Relaxed point defects in HgCd3Te4 (I-42m)

Each is one defect in a periodic cell, named by the atoms that it adds and removes. Nearby atoms may have rearranged, and its site needn't be the most stable one. Unless it was free, the lattice is the bulk crystal's, which may come from another functional.

One Te vacancy (Cd18Hg6Te23, charge +2), relaxed in r2SCAN+rVV10:
47
Lattice="3.2594 -9.7783 -6.5203 3.2594 9.7783 -6.5203 9.7783 -3.2594 6.5203" pbc="T T T"
Cd 6.547 -3.319 -9.768
Te 8.14 -4.944 -8.168
Te 4.89 -1.62 -8.248
Te 11.381 -1.641 -8.086
Te 4.893 4.867 -8.09
Cd 6.49 -6.553 -6.556
Hg 9.755 -3.38 -6.54
Cd 6.137 -0.391 -6.132
Te 8.18 -8.087 -4.912
Te 11.427 -4.89 -4.876
Te 4.964 -4.828 -4.935
Te 8.209 -1.67 -4.869
Te 14.65 -1.684 -4.936
Te 4.862 1.692 -4.886
Te 4.827 8.114 -4.934
Te 11.458 1.571 -4.842
Te 8.086 4.943 -4.843
Cd 6.89 -10.16 -3.672
Cd 2.898 -6.13 -3.682
Cd 12.987 -3.215 -3.257
Cd 3.232 0.016 -3.287
Cd 9.843 -6.54 -3.244
Cd 6.512 -3.215 -3.206
Cd 9.729 0.038 -3.223
Cd 6.55 3.214 -3.226
Cd 13.07 3.257 -3.215
Cd 9.778 6.539 -3.205
Te 8.178 -4.883 -1.675
Te 11.355 -1.633 -1.651
Te 1.625 1.656 -1.679
Te 11.441 -8.169 -1.643
Te 4.882 -1.576 -1.646
Te 8.17 1.656 -1.592
Te 11.399 4.871 -1.64
Hg 13.031 -6.481 -0.052
Cd 3.281 -3.216 -0.056
Cd 9.809 -9.769 -0.046
Cd 9.779 -3.259 0.012
Hg 6.555 -0.005 -0.002
Hg 12.928 -0.023 -0.027
Cd 9.799 3.278 0.025
Hg 6.91 -6.124 0.426
Te 11.403 -4.903 1.625
Te 8.133 -1.653 1.637
Te 11.409 1.646 1.635
Cd 9.77 -0.002 3.206
Hg 9.802 -3.244 6.41

One Te vacancy (Cd18Hg6Te23, charge -2), relaxed in r2SCAN+rVV10:
47
Lattice="3.2594 -9.7783 -6.5203 3.2594 9.7783 -6.5203 9.7783 -3.2594 6.5203" pbc="T T T"
Cd 6.612 -3.166 -9.821
Te 11.227 -1.306 -8.361
Te 5.164 4.677 -8.321
Te 8.206 -4.808 -8.148
Te 5.026 -1.48 -8.148
Hg 9.929 -3.083 -6.62
Hg 8.539 1.958 -6.63
Hg 3.38 3.342 -6.614
Cd 6.59 -6.444 -6.494
Hg 3.338 -3.186 -6.524
Cd 6.511 6.415 -6.497
Cd 6.555 0.001 -6.267
Te 11.341 1.75 -5.018
Te 8.276 4.808 -5.021
Te 4.905 -4.865 -4.857
Te 11.465 -4.811 -4.91
Te 14.705 -1.522 -4.917
Te 4.988 8.232 -4.916
Te 8.181 -8.1 -4.845
Te 8.23 -1.69 -4.767
Te 4.849 1.678 -4.786
Cd 13.091 -3.147 -3.281
Cd 9.926 0.072 -3.283
Cd 13.124 3.076 -3.287
Cd 6.604 3.384 -3.295
Cd 9.6 6.607 -3.303
Cd 5.924 -9.057 -3.229
Cd 3.919 -7.11 -3.243
Cd 9.754 -6.358 -3.225
Cd 3.222 -0.006 -3.179
Cd 6.626 -3.388 -3.142
Te 11.392 4.878 -1.782
Te 11.458 -8.073 -1.667
Te 8.167 1.645 -1.651
Te 4.898 -1.67 -1.622
Te 11.403 -1.645 -1.565
Te 1.628 1.665 -1.556
Te 7.982 -5.135 -1.436
Cd 9.667 -3.366 -0.066
Cd 9.723 -9.718 -0.034
Hg 6.509 0.006 0.015
Cd 9.811 3.3 -0.037
Hg 12.923 6.431 0.014
Te 11.404 -4.877 1.649
Te 11.479 1.685 1.608
Te 8.18 -1.627 1.653
Cd 9.839 0.034 3.254

One Te vacancy (Cd18Hg6Te23, charge +1, atomic moments summing to 0.5 μB), relaxed in r2SCAN+rVV10:
47
Lattice="3.2594 -9.7783 -6.5203 3.2594 9.7783 -6.5203 9.7783 -3.2594 6.5203" pbc="T T T"
Cd 6.556 -3.329 -9.765
Te 4.88 -1.629 -8.26
Te 8.107 -4.965 -8.133
Te 11.406 -1.642 -8.075
Te 4.897 4.898 -8.079
Cd 6.461 -6.573 -6.532
Hg 9.756 -3.377 -6.547
Cd 6.163 -0.36 -6.179
Te 8.162 -8.103 -4.897
Te 11.442 -4.896 -4.901
Te 4.941 -4.84 -4.914
Te 8.212 -1.651 -4.895
Te 14.645 -1.69 -4.928
Te 4.874 1.694 -4.901
Te 4.817 8.113 -4.927
Te 11.487 1.509 -4.835
Te 8.028 4.972 -4.835
Cd 6.883 -10.185 -3.651
Cd 2.863 -6.127 -3.669
Cd 9.843 -6.525 -3.259
Cd 12.974 -3.205 -3.256
Cd 3.247 0.018 -3.3
Cd 6.526 -3.202 -3.225
Cd 9.757 0.021 -3.217
Cd 6.539 3.239 -3.218
Cd 13.054 3.23 -3.23
Cd 9.754 6.517 -3.216
Te 11.444 -8.163 -1.655
Te 8.2 -4.855 -1.727
Te 4.892 -1.567 -1.653
Te 1.631 1.653 -1.707
Te 11.402 4.867 -1.675
Te 11.341 -1.662 -1.615
Te 8.165 1.647 -1.611
Cd 9.835 -9.769 -0.031
Hg 13.032 -6.476 -0.04
Cd 9.758 -3.284 0.028
Cd 3.283 -3.183 -0.037
Hg 6.567 0.002 0.01
Hg 12.938 -0.02 -0.04
Cd 9.812 3.282 -0.008
Hg 6.966 -6.07 0.495
Te 11.396 -4.911 1.639
Te 11.408 1.649 1.62
Te 8.128 -1.665 1.652
Cd 9.774 0.003 3.2
Hg 9.801 -3.238 6.429

One Te vacancy (Cd18Hg6Te23, charge -1, atomic moments summing to 0.5 μB), loosely relaxed in r2SCAN+rVV10:
47
Lattice="3.2594 -9.7783 -6.5203 3.2594 9.7783 -6.5203 9.7783 -3.2594 6.5203" pbc="T T T"
Cd 6.589 -3.178 -9.79
Te 11.296 -1.385 -8.318
Te 5.091 4.758 -8.281
Te 8.207 -4.826 -8.149
Te 5.01 -1.515 -8.107
Hg 8.635 2.069 -7.069
Hg 9.92 -3.138 -6.603
Hg 3.328 3.332 -6.61
Cd 6.586 -6.466 -6.516
Hg 3.292 -3.233 -6.501
Cd 12.998 0.055 -6.499
Cd 6.522 6.456 -6.458
Cd 6.555 -0.003 -6.273
Te 11.267 1.74 -5.065
Te 8.262 4.741 -5.082
Te 11.463 -4.818 -4.881
Te 14.745 -1.548 -4.869
Te 4.961 8.265 -4.859
Te 8.168 -8.076 -4.819
Te 4.956 -4.868 -4.841
Te 8.255 -1.646 -4.798
Te 4.894 1.706 -4.828
Cd 9.622 6.523 -3.353
Cd 13.044 3.105 -3.339
Cd 6.623 3.38 -3.278
Cd 6.12 -9.229 -3.16
Cd 3.753 -6.886 -3.186
Cd 9.756 -6.348 -3.185
Cd 13.101 -3.176 -3.247
Cd 3.266 -0.003 -3.231
Cd 9.92 0.091 -3.25
Cd 6.649 -3.323 -3.14
Te 11.388 4.878 -1.745
Te 11.44 -8.104 -1.648
Te 4.887 -1.657 -1.617
Te 11.393 -1.654 -1.572
Te 8.152 1.642 -1.616
Te 1.656 1.657 -1.598
Te 7.958 -5.111 -1.442
Cd 9.664 -3.364 -0.055
Hg 6.498 -0.011 0.038
Cd 9.799 3.291 -0.011
Hg 12.97 6.468 -0.032
Te 11.399 -4.878 1.649
Te 11.472 1.682 1.626
Te 8.171 -1.635 1.66
Cd 9.826 0.028 3.257

One interstitial Te atom (Cd18Hg6Te25, charge -2), loosely relaxed in r2SCAN+rVV10:
49
Lattice="3.2594 -9.7783 -6.5203 3.2594 9.7783 -6.5203 9.7783 -3.2594 6.5203" pbc="T T T"
Cd 6.456 3.122 -9.806
Cd 9.791 0.001 -9.736
Cd 6.788 -3.087 -9.547
Te 4.892 4.835 -8.198
Te 11.392 -1.629 -8.096
Te 8.15 1.623 -8.087
Te 8.107 -4.839 -7.935
Te 5.263 -1.568 -7.683
Cd 6.48 6.481 -6.557
Cd 6.421 -6.568 -6.476
Hg 3.26 -3.161 -6.502
Cd 13.036 -0.076 -6.38
Hg 9.68 -3.078 -6.337
Cd 6.625 0.278 -6.12
Te 11.247 -5.081 -5.238
Te 4.699 1.823 -4.851
Te 8.166 4.943 -4.914
Te 4.935 8.21 -4.929
Te 8.115 -8.122 -4.836
Te 4.814 -4.94 -4.836
Te 14.565 -1.872 -4.776
Te 11.353 1.553 -4.808
Te 8.152 -1.547 -4.63
Cd 13.439 -4.448 -3.509
Cd 3.224 -0.007 -3.27
Cd 13.023 3.228 -3.271
Cd 6.263 3.615 -3.342
Cd 9.767 -6.439 -3.249
Cd 6.44 -3.31 -3.206
Cd 10.119 -0.325 -3.026
Te 7.657 1.577 -2.176
Te 11.821 -2.553 -2.143
Te 1.561 1.702 -1.713
Te 11.361 4.863 -1.673
Te 8.186 -4.796 -1.557
Te 4.828 -1.622 -1.609
Te 11.288 -8.095 -1.484
Hg 13.074 -0.519 -0.519
Cd 9.476 3.059 -0.526
Te 10.521 0.436 -0.401
Cd 9.92 -2.955 -0.094
Hg 6.554 0.137 -0.053
Hg 12.976 -12.974 -0.049
Hg 6.594 -6.523 -0.004
Te 11.317 -4.823 1.631
Te 8.129 -1.528 1.684
Te 11.056 2.582 2.222
Cd 6.53 -3.193 3.253
Cd 9.781 0.292 3.255

One interstitial Te atom (Cd18Hg6Te25, charge -1, atomic moments summing to 0.6 μB), loosely relaxed in r2SCAN+rVV10:
49
Lattice="3.2594 -9.7783 -6.5203 3.2594 9.7783 -6.5203 9.7783 -3.2594 6.5203" pbc="T T T"
Cd 9.778 -0.046 -9.752
Cd 6.737 -3.23 -9.611
Te 4.966 4.865 -8.263
Te 11.383 -1.683 -8.132
Te 8.127 1.581 -8.141
Te 8.209 -4.857 -7.97
Te 5.063 -1.62 -7.942
Cd 6.526 -6.565 -6.514
Cd 12.877 -0.075 -6.365
Hg 9.795 -3.162 -6.278
Cd 6.552 0.102 -6.331
Te 11.412 -5.05 -5.054
Te 4.917 -4.904 -4.915
Te 14.665 -1.702 -4.878
Te 4.736 1.702 -4.933
Te 8.176 4.917 -4.95
Te 4.925 8.105 -4.906
Te 8.133 -8.165 -4.831
Te 11.274 1.579 -4.778
Te 8.183 -1.519 -4.737
Cd 6.238 3.544 -3.477
Cd 13.303 -3.729 -3.447
Cd 3.32 -6.574 -3.324
Cd 6.534 -3.271 -3.282
Cd 3.259 -0.056 -3.288
Cd 13.014 3.199 -3.291
Cd 9.823 -6.543 -3.24
Cd 9.849 -0.02 -2.894
Te 11.524 -2.173 -1.983
Te 7.659 1.655 -2.033
Te 11.406 4.948 -1.759
Te 8.167 -4.886 -1.638
Te 4.896 -1.648 -1.645
Te 1.67 1.548 -1.597
Te 11.226 -8.212 -1.44
Cd 9.45 3.316 -0.597
Hg 13.14 -0.326 -0.451
Hg 6.554 -6.567 -0.054
Cd 3.27 -3.288 -0.064
Te 10.687 0.842 -0.108
Hg 13.016 -6.542 -0.042
Cd 9.825 -3.231 -0.013
Hg 6.527 0.064 -0.011
Hg 13.017 6.457 0.007
Te 11.385 -4.918 1.634
Te 8.204 -1.554 1.616
Te 10.887 2.298 2.501
Cd 6.528 -3.164 3.161
Cd 9.736 -0.024 3.498

One interstitial Hg atom (Cd18Hg7Te24, charge +1, atomic moments summing to 0.6 μB), relaxed in r2SCAN+rVV10:
49
Lattice="3.2594 -9.7783 -6.5203 3.2594 9.7783 -6.5203 9.7783 -3.2594 6.5203" pbc="T T T"
Cd 6.51 -3.288 -9.838
Te 8.082 -4.942 -8.211
Te 11.417 -1.612 -8.227
Te 8.126 1.618 -8.179
Te 4.914 4.924 -8.188
Te 4.961 -1.573 -8.086
Hg 9.583 -3.103 -6.747
Hg 3.422 3.057 -6.747
Cd 6.514 -6.544 -6.509
Hg 3.243 -3.274 -6.468
Cd 6.516 6.518 -6.493
Cd 12.91 -0.13 -6.376
Cd 6.594 0.079 -6.408
Te 11.256 -4.793 -5.041
Te 8.15 -8.159 -4.906
Te 4.894 -4.915 -4.899
Te 14.683 -1.677 -4.871
Te 11.364 1.649 -4.883
Te 8.152 4.878 -4.91
Te 4.875 8.145 -4.896
Te 8.138 -1.643 -4.849
Te 4.874 1.614 -4.843
Hg 12.994 -6.566 -3.385
Cd 6.499 -9.762 -3.296
Cd 3.247 -6.517 -3.273
Cd 9.73 -6.522 -3.267
Cd 6.486 -3.281 -3.257
Cd 13.011 -3.285 -3.297
Cd 3.222 -0.029 -3.25
Cd 9.773 0.014 -3.256
Cd 6.542 3.267 -3.28
Cd 13.009 3.253 -3.268
Cd 9.785 6.48 -3.283
Te 11.353 -1.706 -1.677
Te 8.148 -4.876 -1.641
Te 4.856 -1.655 -1.643
Te 1.629 1.64 -1.64
Te 8.119 1.61 -1.641
Te 11.394 4.876 -1.628
Te 11.29 -8.257 -1.537
Hg 6.497 -6.525 -0.065
Cd 9.754 3.237 -0.054
Cd 9.742 -3.268 0.029
Hg 6.487 -0.035 -0.032
Te 11.505 1.48 1.479
Te 11.375 -4.891 1.631
Te 8.124 -1.629 1.63
Cd 9.765 -0.038 3.25
Hg 9.789 -3.272 6.484

Hg in place of one Te atom (Cd18Hg7Te23, charge +2), loosely relaxed in r2SCAN+rVV10:
48
Lattice="3.2594 -9.7783 -6.5203 3.2594 9.7783 -6.5203 9.7783 -3.2594 6.5203" pbc="T T T"
Cd 6.528 -3.327 -9.783
Hg 7.709 1.199 -8.616
Te 8.132 -4.941 -8.176
Te 4.858 -1.666 -8.227
Te 11.344 -1.616 -8.082
Te 4.923 4.838 -8.096
Cd 6.5 -6.545 -6.553
Hg 9.755 -3.394 -6.537
Cd 6.255 -0.289 -6.277
Te 14.614 -1.684 -4.961
Te 4.821 8.08 -4.963
Te 8.124 -8.102 -4.87
Te 4.952 -4.876 -4.9
Te 11.412 -4.902 -4.877
Te 8.201 -1.657 -4.9
Te 4.892 1.679 -4.933
Te 11.435 1.565 -4.842
Te 8.073 4.919 -4.849
Cd 3.002 -6.288 -3.568
Cd 6.716 -10.052 -3.54
Cd 12.985 -3.237 -3.257
Cd 3.259 0.02 -3.306
Cd 9.829 -6.551 -3.248
Cd 6.502 -3.205 -3.234
Cd 9.71 0.023 -3.217
Cd 6.527 3.201 -3.227
Cd 13.083 3.238 -3.213
Cd 9.745 6.549 -3.201
Te 11.45 -8.175 -1.652
Te 8.147 -4.897 -1.692
Te 11.353 -1.643 -1.653
Te 1.648 1.649 -1.679
Te 11.394 4.867 -1.657
Te 4.892 -1.568 -1.65
Te 8.144 1.646 -1.582
Cd 9.784 -9.737 -0.065
Cd 3.31 -3.232 -0.073
Hg 12.999 -6.521 0.011
Cd 9.759 -3.267 -0.002
Hg 6.531 0.003 0.038
Hg 12.925 -0.019 -0.029
Cd 9.789 3.278 0.012
Hg 6.859 -6.172 0.383
Te 11.39 -4.89 1.634
Te 8.119 -1.668 1.643
Te 11.391 1.634 1.621
Cd 9.779 -0.025 3.205
Hg 9.798 -3.245 6.401

Hg in place of one Te atom (Cd18Hg7Te23, charge -2), relaxed in r2SCAN+rVV10:
48
Lattice="3.2594 -9.7783 -6.5203 3.2594 9.7783 -6.5203 9.7783 -3.2594 6.5203" pbc="T T T"
Cd 6.514 -3.056 -9.741
Hg 7.76 0.293 -8.591
Te 5.033 4.64 -8.387
Te 8.144 -4.761 -8.153
Te 11.349 -1.419 -8.212
Te 4.959 -1.469 -7.98
Hg 8.417 2.639 -6.927
Cd 6.465 -6.395 -6.567
Hg 3.325 3.357 -6.568
Cd 6.488 6.28 -6.628
Hg 16.072 -3.199 -6.519
Hg 9.782 -3.103 -6.537
Cd 12.996 0.053 -6.346
Cd 6.749 0.21 -6.056
Te 4.85 8.044 -5.175
Te 11.225 1.787 -5.051
Te 8.271 -7.983 -5.04
Te 4.876 -4.733 -4.964
Te 8.214 4.909 -4.9
Te 11.432 -4.775 -4.847
Te 14.798 -1.457 -4.75
Te 4.804 1.714 -4.719
Te 8.239 -1.691 -4.624
Cd 6.614 -9.79 -3.776
Cd 13.022 3.077 -3.299
Cd 4.231 -6.835 -3.166
Cd 9.741 -6.358 -3.169
Cd 13.144 -3.17 -3.224
Cd 3.189 -0.047 -3.201
Cd 9.985 0.075 -3.241
Cd 6.553 3.401 -3.239
Cd 9.693 6.603 -3.234
Cd 6.601 -3.418 -3.126
Te 11.322 -8.204 -1.683
Te 8.196 1.679 -1.666
Te 11.368 4.865 -1.713
Te 4.866 -1.695 -1.631
Te 1.584 1.656 -1.605
Te 11.409 -1.664 -1.53
Te 7.947 -5.153 -1.411
Hg 12.926 -6.446 -0.174
Cd 9.656 -3.384 -0.073
Hg 6.565 -0.025 -0.105
Cd 9.754 3.323 0.039
Te 8.155 -1.629 1.615
Te 11.341 -4.902 1.659
Te 11.449 1.719 1.658
Cd 9.795 0.03 3.216

Hg in place of one Te atom (Cd18Hg7Te23, charge -4), loosely relaxed in r2SCAN+rVV10:
48
Lattice="3.2594 -9.7783 -6.5203 3.2594 9.7783 -6.5203 9.7783 -3.2594 6.5203" pbc="T T T"
Cd 6.514 -3.102 -9.793
Cd 9.836 0.418 -9.281
Hg 7.054 0.722 -8.877
Te 11.449 -1.722 -8.189
Te 8.095 -4.858 -8.138
Te 4.756 4.967 -8.11
Te 5.029 -1.47 -8.025
Hg 9.092 2.617 -7.658
Cd 6.472 -6.517 -6.484
Hg 9.784 -3.232 -6.49
Hg 3.3 3.196 -6.46
Hg 16.217 -3.303 -6.377
Cd 12.9 -0.054 -6.428
Cd 6.486 6.433 -6.387
Cd 7.475 0.908 -6.078
Te 8.138 -8.209 -4.95
Te 4.807 -4.84 -4.954
Te 11.246 1.735 -5.041
Te 8.251 4.729 -5.024
Te 11.456 -4.896 -4.858
Te 8.153 -1.661 -4.81
Te 14.717 -1.443 -4.849
Te 4.88 1.567 -4.787
Te 5.027 8.238 -4.832
Cd 12.925 3.175 -3.367
Cd 9.701 6.417 -3.363
Cd 9.69 -6.495 -3.307
Cd 6.554 -3.381 -3.252
Cd 13.2 -3.244 -3.297
Cd 9.935 -0.028 -3.315
Cd 6.502 3.377 -3.301
Cd 3.187 -0.063 -3.231
Cd 3.662 -6.291 -2.742
Te 11.253 -8.24 -1.694
Te 8.187 1.635 -1.734
Te 4.849 -1.733 -1.638
Te 11.445 -1.701 -1.605
Te 1.573 1.603 -1.602
Te 11.401 4.887 -1.648
Te 8.067 -5.031 -1.55
Hg 13.074 -6.536 -0.314
Hg 6.529 -0.005 -0.097
Cd 9.762 -3.392 -0.047
Cd 9.776 3.241 -0.028
Te 11.422 -4.981 1.609
Te 8.159 -1.686 1.587
Te 11.404 1.645 1.674
Cd 9.732 -0.024 3.258

Hg in place of one Te atom (Cd18Hg7Te23, charge +1, atomic moments summing to 0.4 μB), loosely relaxed in r2SCAN+rVV10:
48
Lattice="3.2594 -9.7783 -6.5203 3.2594 9.7783 -6.5203 9.7783 -3.2594 6.5203" pbc="T T T"
Cd 6.463 -3.266 -9.758
Hg 8.038 1.569 -8.27
Te 8.133 -4.908 -8.206
Te 11.253 -1.57 -8.151
Te 4.944 -1.54 -8.15
Te 4.985 4.73 -8.205
Cd 6.488 -6.499 -6.577
Cd 6.441 6.514 -6.586
Hg 9.727 -3.356 -6.503
Hg 3.263 3.218 -6.518
Cd 6.67 -0.031 -6.416
Te 4.917 -4.783 -5.015
Te 4.772 8.128 -4.951
Te 8.144 -8.073 -4.927
Te 11.438 -4.892 -4.888
Te 14.603 -1.645 -4.929
Te 11.399 1.508 -4.869
Te 4.877 1.552 -4.901
Te 8.021 4.886 -4.88
Te 8.159 -1.751 -4.791
Cd 6.581 -9.874 -3.539
Cd 3.361 -6.509 -3.521
Cd 9.827 -6.538 -3.269
Cd 3.206 -0.034 -3.287
Cd 6.466 3.161 -3.251
Cd 6.425 -3.272 -3.202
Cd 13.012 -3.246 -3.233
Cd 9.717 -0.053 -3.204
Cd 13.073 3.152 -3.222
Cd 9.666 6.54 -3.215
Te 11.427 -8.174 -1.662
Te 8.106 -4.948 -1.676
Te 1.619 1.632 -1.66
Te 11.364 4.842 -1.713
Te 11.367 -1.662 -1.595
Te 4.835 -1.617 -1.61
Te 8.143 1.635 -1.607
Cd 9.772 -9.791 -0.09
Hg 13.005 -6.415 -0.098
Cd 9.724 -3.292 0.004
Hg 6.524 -0.014 0.008
Cd 9.793 3.255 0.01
Hg 6.761 -6.276 0.34
Te 11.342 -4.934 1.634
Te 8.087 -1.679 1.649
Te 11.418 1.613 1.611
Cd 9.777 -0.027 3.203
Hg 9.695 -3.23 6.411

Hg in place of one Te atom (Cd18Hg7Te23, charge -1, atomic moments summing to 0.5 μB), relaxed in r2SCAN+rVV10:
48
Lattice="3.2594 -9.7783 -6.5203 3.2594 9.7783 -6.5203 9.7783 -3.2594 6.5203" pbc="T T T"
Cd 6.542 -3.168 -9.723
Hg 7.511 0.596 -9.131
Te 4.866 4.839 -8.229
Te 8.154 -4.853 -8.119
Te 11.429 -1.556 -8.097
Te 4.99 -1.492 -8.043
Hg 8.322 2.608 -6.987
Cd 6.605 6.345 -6.576
Cd 6.51 -6.496 -6.495
Hg 9.804 -3.25 -6.479
Hg 16.202 -3.177 -6.528
Hg 3.268 3.248 -6.494
Cd 12.966 0.154 -6.369
Cd 6.763 0.15 -6.336
Te 11.185 1.845 -5.074
Te 4.874 8.012 -5.106
Te 8.217 -8.076 -4.882
Te 4.967 -4.774 -4.894
Te 8.281 4.887 -4.9
Te 11.446 -4.868 -4.809
Te 8.261 -1.618 -4.758
Te 14.706 -1.485 -4.83
Te 4.916 1.669 -4.807
Cd 6.756 -10.073 -3.626
Cd 12.958 3.183 -3.372
Cd 9.959 0.119 -3.266
Cd 6.587 3.391 -3.264
Cd 13.103 -3.189 -3.232
Cd 3.27 -0.023 -3.243
Cd 3.571 -6.444 -3.125
Cd 9.737 -6.385 -3.106
Cd 6.687 -3.32 -3.141
Te 11.396 -8.159 -1.627
Te 4.913 -1.66 -1.638
Te 11.385 -1.652 -1.581
Te 1.647 1.649 -1.622
Te 8.176 1.664 -1.642
Te 11.409 4.877 -1.643
Te 7.927 -5.119 -1.416
Cd 9.667 -3.375 -0.086
Hg 13.02 -6.47 -0.043
Hg 6.56 -0.008 -0.028
Cd 9.777 3.279 0.03
Te 11.385 -4.864 1.642
Te 8.185 -1.634 1.634
Te 11.443 1.681 1.675
Cd 6.508 -3.218 3.289
Cd 9.793 0.022 3.256

Hg in place of one Te atom (Cd18Hg7Te23, charge -3, atomic moments summing to 0.5 μB), relaxed in r2SCAN+rVV10:
48
Lattice="3.2594 -9.7783 -6.5203 3.2594 9.7783 -6.5203 9.7783 -3.2594 6.5203" pbc="T T T"
Cd 6.474 -3.107 -9.759
Hg 7.018 0.564 -8.793
Te 11.364 -1.588 -8.22
Te 4.922 4.855 -8.179
Te 8.125 -4.817 -8.148
Te 4.965 -1.54 -7.96
Hg 9.064 2.536 -7.652
Cd 6.495 -6.482 -6.53
Hg 9.791 -3.188 -6.495
Hg 3.346 3.227 -6.488
Hg 16.201 -3.27 -6.429
Cd 12.873 -0.001 -6.41
Cd 6.52 6.412 -6.41
Cd 7.452 0.866 -6.014
Te 8.192 -8.119 -4.972
Te 4.88 -4.793 -4.962
Te 11.238 1.773 -5.009
Te 8.272 4.738 -5.019
Te 11.465 -4.855 -4.864
Te 14.678 -1.476 -4.853
Te 4.975 8.2 -4.884
Te 8.175 -1.656 -4.762
Te 4.898 1.597 -4.778
Cd 9.723 -6.424 -3.269
Cd 9.95 -0.007 -3.276
Cd 12.98 3.138 -3.308
Cd 6.524 3.395 -3.289
Cd 9.656 6.458 -3.318
Cd 6.582 -3.361 -3.186
Cd 13.181 -3.262 -3.221
Cd 3.219 -0.048 -3.227
Cd 6.468 -9.404 -3.096
Cd 3.674 -6.508 -3.066
Te 11.249 -8.255 -1.703
Te 8.178 1.64 -1.7
Te 11.394 4.885 -1.657
Te 4.858 -1.706 -1.615
Te 11.446 -1.687 -1.567
Te 1.589 1.62 -1.605
Te 8.05 -5.051 -1.499
Hg 12.95 -6.553 -0.236
Hg 6.554 -0.029 -0.072
Cd 9.741 -3.376 -0.026
Cd 9.775 3.247 -0.009
Te 8.147 -1.681 1.623
Te 11.401 -4.955 1.652
Te 11.433 1.649 1.652
Cd 9.762 -0.008 3.244

Cd in place of one Te atom (Cd19Hg6Te23, charge +4), relaxed in r2SCAN+rVV10:
48
Lattice="3.2594 -9.7783 -6.5203 3.2594 9.7783 -6.5203 9.7783 -3.2594 6.5203" pbc="T T T"
Cd 6.266 -0.261 -10.18
Cd 6.623 -3.46 -9.727
Te 4.863 -1.664 -8.199
Te 8.202 -4.97 -8.081
Te 4.876 4.89 -8.056
Te 11.389 -1.661 -8.023
Hg 9.748 -3.365 -6.453
Cd 6.539 -6.505 -6.426
Cd 6.174 -0.384 -6.102
Te 14.601 -1.566 -5.016
Te 4.938 8.039 -4.993
Te 4.924 1.719 -4.885
Te 8.199 -8.058 -4.808
Te 11.44 -4.885 -4.848
Te 5.009 -4.768 -4.842
Te 8.245 -1.635 -4.835
Te 11.509 1.619 -4.754
Te 8.124 4.981 -4.743
Cd 6.966 -10.192 -3.638
Cd 2.899 -6.065 -3.644
Cd 9.846 -6.465 -3.183
Cd 12.87 -3.15 -3.236
Cd 3.328 0.078 -3.246
Cd 9.748 0.067 -3.197
Cd 6.573 3.215 -3.193
Cd 6.566 -3.12 -3.127
Te 11.528 -8.125 -1.689
Te 8.142 -4.884 -1.625
Te 11.346 -1.581 -1.593
Te 4.951 -1.475 -1.579
Te 1.74 1.735 -1.633
Te 8.191 1.67 -1.567
Te 11.355 4.834 -1.622
Cd 9.618 -9.485 -0.247
Cd 3.557 -3.417 -0.238
Cd 9.729 -3.227 -0.009
Hg 12.958 -0.036 0.031
Hg 6.606 0.093 0.105
Cd 9.779 3.256 0.081
Hg 12.791 -6.658 0.276
Hg 6.922 -6.104 0.518
Te 11.44 1.66 1.645
Te 11.404 -4.75 1.684
Te 8.162 -1.62 1.675
Cd 9.858 -0.03 3.202
Cd 9.88 -6.437 3.333
Cd 6.572 -3.168 3.357
Hg 9.835 -3.247 6.134

Cd in place of one Te atom (Cd19Hg6Te23, charge -2), relaxed in r2SCAN+rVV10:
48
Lattice="3.2594 -9.7783 -6.5203 3.2594 9.7783 -6.5203 9.7783 -3.2594 6.5203" pbc="T T T"
Cd 6.518 -3.112 -9.738
Cd 7.553 0.537 -8.782
Te 4.93 4.706 -8.346
Te 11.413 -1.485 -8.176
Te 8.156 -4.792 -8.125
Te 5.079 -1.396 -7.996
Hg 8.328 2.752 -7.07
Cd 6.503 6.282 -6.612
Cd 6.49 -6.45 -6.538
Hg 16.129 -3.208 -6.516
Hg 9.821 -3.144 -6.514
Hg 3.329 3.27 -6.513
Cd 12.993 0.093 -6.348
Cd 6.999 0.331 -6.08
Te 11.179 1.788 -5.072
Te 4.86 8.02 -5.142
Te 8.218 -8.059 -4.966
Te 4.915 -4.691 -5.023
Te 8.217 4.873 -4.9
Te 11.446 -4.822 -4.823
Te 14.768 -1.473 -4.783
Te 4.863 1.652 -4.732
Te 8.272 -1.708 -4.631
Cd 6.585 -9.868 -3.608
Cd 12.967 3.103 -3.35
Cd 3.943 -6.554 -3.164
Cd 9.722 -6.39 -3.167
Cd 13.151 -3.197 -3.221
Cd 3.2 -0.059 -3.222
Cd 9.996 0.068 -3.231
Cd 6.548 3.379 -3.229
Cd 9.729 6.555 -3.245
Cd 6.606 -3.408 -3.136
Te 11.349 -8.183 -1.671
Te 11.38 4.851 -1.677
Te 4.866 -1.704 -1.632
Te 1.603 1.642 -1.61
Te 8.189 1.653 -1.646
Te 11.416 -1.687 -1.531
Te 7.93 -5.163 -1.421
Hg 12.989 -6.379 -0.227
Cd 9.654 -3.409 -0.081
Hg 6.54 -0.032 -0.071
Cd 9.763 3.283 0.049
Te 11.357 -4.916 1.639
Te 8.165 -1.647 1.614
Te 11.453 1.677 1.669
Cd 9.784 0.012 3.233
